Relaxed structures: Fm-3m Ar(100) on P4/nmm NdOBr(001)

5 cells of Ar(100) on 4 of NdOBr(001), with [031] along [100]; the film is strained by −1.1% and −1.1% in the plane and +1.8% along its normal. The learned potential PET-MAD placed the film on the substrate, for up to three pairs of terminations. DFT then relaxed up to 6 Å on each side of the interface, with the rest of the substrate held and the rest of the film rigid, and the same atoms of each slab alone.

The interface (Ar35Br24Nd24O24), relaxed in r2SCAN+rVV10:
107
Lattice="8.0938 0 0 0 8.0938 0 0 0 56" pbc="T T F"
Br 2.022 0.003 7.54
Br 6.069 0.003 7.54
Br 2.022 4.049 7.54
Br 6.069 4.049 7.54
Nd 0.001 2.024 9.168
Nd 4.048 2.024 9.168
Nd 0.001 6.071 9.168
Nd 4.048 6.071 9.168
O 0.004 0.002 10.406
O 4.051 0.002 10.406
O 2.028 2.025 10.404
O 6.075 2.025 10.404
O 0.004 4.048 10.406
O 4.051 4.048 10.406
O 2.028 6.071 10.404
O 6.075 6.071 10.404
Nd 2.025 0.002 11.646
Nd 6.072 0.002 11.646
Nd 2.025 4.049 11.646
Nd 6.072 4.049 11.646
Br 0 2.023 13.18
Br 4.047 2.023 13.18
Br 0 6.07 13.18
Br 4.047 6.07 13.18
Br 2.023 0 15.292
Br 6.07 0 15.292
Br 2.023 4.047 15.292
Br 6.07 4.047 15.292
Nd 0 2.023 16.806
Nd 4.047 2.023 16.806
Nd 0 6.07 16.806
Nd 4.047 6.07 16.806
O 0 0 17.986
O 4.047 0 17.986
O 2.023 2.023 17.986
O 6.07 2.023 17.986
O 0 4.047 17.986
O 4.047 4.047 17.986
O 2.023 6.07 17.986
O 6.07 6.07 17.986
Nd 2.023 0 19.166
Nd 6.07 0 19.166
Nd 2.023 4.047 19.166
Nd 6.07 4.047 19.166
Br 0 2.023 20.681
Br 4.047 2.023 20.681
Br 0 6.07 20.681
Br 4.047 6.07 20.681
Br 2.023 0 22.793
Br 6.07 0 22.793
Br 2.023 4.047 22.793
Br 6.07 4.047 22.793
Nd 0.001 2.024 24.328
Nd 4.048 2.023 24.328
Nd 0 6.07 24.328
Nd 4.047 6.07 24.328
O 0.001 0 25.511
O 2.025 2.023 25.511
O 6.072 2.023 25.511
O 0.001 4.047 25.512
O 4.048 4.046 25.511
O 2.023 6.07 25.511
O 6.07 6.07 25.512
O 4.048 8.093 25.511
Nd 2.024 0 26.689
Nd 6.071 0 26.689
Nd 2.024 4.047 26.689
Nd 6.071 4.047 26.691
Br 0.008 2.029 28.307
Br 4.055 2.017 28.307
Br 4.041 6.062 28.309
Br 8.088 6.077 28.309
Ar 6.244 4.017 31.398
Ar 7.914 0.788 32.041
Ar 1.442 5.643 31.986
Ar 4.688 7.294 32
Ar 3.033 2.421 32.063
Ar 5.508 1.638 34.731
Ar 0.633 3.252 34.739
Ar 3.894 4.859 34.721
Ar 7.113 6.467 34.727
Ar 2.263 8.091 34.756
Ar 7.932 0.817 37.393
Ar 3.076 2.436 37.393
Ar 6.313 4.055 37.393
Ar 1.457 5.674 37.393
Ar 4.694 7.292 37.393
Ar 2.266 0.008 40.028
Ar 5.504 1.627 40.028
Ar 0.647 3.245 40.028
Ar 3.885 4.864 40.028
Ar 7.122 6.483 40.028
Ar 7.932 0.817 42.664
Ar 3.076 2.436 42.664
Ar 6.313 4.055 42.664
Ar 1.457 5.674 42.664
Ar 4.694 7.292 42.664
Ar 5.495 1.615 45.48
Ar 0.639 3.234 45.48
Ar 3.876 4.853 45.48
Ar 7.114 6.471 45.48
Ar 2.257 8.09 45.48
Ar 7.895 0.79 48.243
Ar 3.039 2.409 48.243
Ar 6.277 4.027 48.243
Ar 1.42 5.646 48.243
Ar 4.658 7.265 48.243

The strained slab of Fm-3m Ar(100) alone (Ar35), relaxed in r2SCAN+rVV10:
35
Lattice="8.0938 0 0 0 8.0938 0 0 0 30.24" pbc="T T F"
Ar 7.925 0.814 6.938
Ar 3.069 2.434 6.937
Ar 6.313 4.061 6.939
Ar 1.455 5.674 6.938
Ar 4.692 7.293 6.936
Ar 2.288 0.025 9.694
Ar 5.526 1.646 9.701
Ar 0.667 3.267 9.702
Ar 3.908 4.881 9.7
Ar 7.141 6.496 9.702
Ar 7.988 0.862 12.453
Ar 3.132 2.481 12.453
Ar 6.369 4.099 12.453
Ar 1.513 5.718 12.453
Ar 4.75 7.337 12.453
Ar 2.322 0.053 15.089
Ar 5.56 1.671 15.089
Ar 0.704 3.29 15.089
Ar 3.941 4.909 15.089
Ar 7.179 6.528 15.089
Ar 7.988 0.862 17.724
Ar 3.132 2.481 17.724
Ar 6.369 4.099 17.724
Ar 1.513 5.718 17.724
Ar 4.75 7.337 17.724
Ar 2.313 0.041 20.541
Ar 5.551 1.66 20.541
Ar 0.695 3.278 20.541
Ar 3.932 4.897 20.541
Ar 7.17 6.516 20.541
Ar 7.951 0.835 23.304
Ar 3.095 2.453 23.304
Ar 6.333 4.072 23.304
Ar 1.476 5.691 23.304
Ar 4.714 7.31 23.304
